Relaxed surfaces of PrAuGa2 (R-3m)

Miller indices refer to the conventional cell with roughly a = 5.6 Å, c = 26.7 Å. A slab's termination, or an adsorbate's site, needn't be the most stable one. Unless it was free, the lattice is the bulk crystal's, which may come from another functional.

A (0001) slab with C added as an adsorbate (6 Au, 1 C, 12 Ga and 6 Pr atoms), relaxed in RPBE with the first 15 atoms held:
25
Lattice="5.7503 0 0 0 9.9599 0 0 0 24.5604" pbc="T T F"
Au 0 0.002 6.795
Pr 2.875 1.421 7.212
Pr 0 6.803 7.204
Ga 1.451 4.153 8.428
Ga 4.299 4.153 8.428
Ga 2.875 6.601 8.557
Ga 0 1.727 8.897
Ga 1.512 9.014 8.966
Ga 4.239 9.014 8.966
Au 2.875 4.989 10.768
Pr 2.875 1.66 11.03
Au 0 3.396 10.985
Pr 0 6.64 11.03
Au 0 9.884 11.076
Au 2.875 8.291 11.292
Ga 1.472 4.512 13.061
Ga 4.275 4.503 13.053
Ga 0.264 1.694 13.303
Ga 1.172 8.962 13.27
C 2.254 0.714 13.517
Ga 2.803 6.814 13.669
Ga 4.035 9.442 13.827
Pr 5.611 6.656 14.902
Pr 2.972 2.385 15.034
Au 0.088 3.59 15.294

A (0001) slab with C added as an adsorbate (6 Au, 1 C, 12 Ga and 6 Pr atoms), relaxed in RPBE with the first 15 atoms held:
25
Lattice="5.7503 0 0 0 9.9599 0 0 0 24.5604" pbc="T T F"
Au 0 0.002 6.795
Pr 2.875 1.421 7.212
Pr 0 6.803 7.204
Ga 1.451 4.153 8.428
Ga 4.299 4.153 8.428
Ga 2.875 6.601 8.557
Ga 0 1.727 8.897
Ga 1.512 9.014 8.966
Ga 4.239 9.014 8.966
Au 2.875 4.989 10.768
Pr 2.875 1.66 11.03
Au 0 3.396 10.985
Pr 0 6.64 11.03
Au 0 9.884 11.076
Au 2.875 8.291 11.292
Ga 1.411 4.446 13.105
Ga 4.153 4.586 13.094
Ga 0.083 1.77 13.194
C 3.908 1.123 13.288
Ga 1.239 9.147 13.528
Ga 4.256 9.111 13.481
Ga 2.745 6.896 13.768
Pr 5.643 6.619 14.935
Pr 2.777 2.19 14.991
Au 5.621 3.566 15.359

A (0001) slab (6 Au, 12 Ga and 6 Pr atoms), relaxed in RPBE with the first 15 atoms held:
24
Lattice="5.7503 0 0 0 9.9599 0 0 0 24.5604" pbc="T T F"
Au 0 0.002 6.795
Pr 2.875 1.421 7.212
Pr 0 6.803 7.204
Ga 1.451 4.153 8.428
Ga 4.299 4.153 8.428
Ga 2.875 6.601 8.557
Ga 0 1.727 8.897
Ga 1.512 9.014 8.966
Ga 4.239 9.014 8.966
Au 2.875 4.989 10.768
Pr 2.875 1.66 11.03
Au 0 3.396 10.985
Pr 0 6.64 11.03
Au 0 9.884 11.076
Au 2.875 8.291 11.292
Ga 1.512 4.257 13.092
Ga 4.238 4.271 13.085
Ga 5.737 1.598 13.155
Ga 2.87 6.678 13.512
Ga 1.434 9.133 13.612
Ga 4.288 9.133 13.65
Pr 2.88 1.895 14.84
Pr 5.746 6.456 14.852
Au 0.003 3.293 15.275
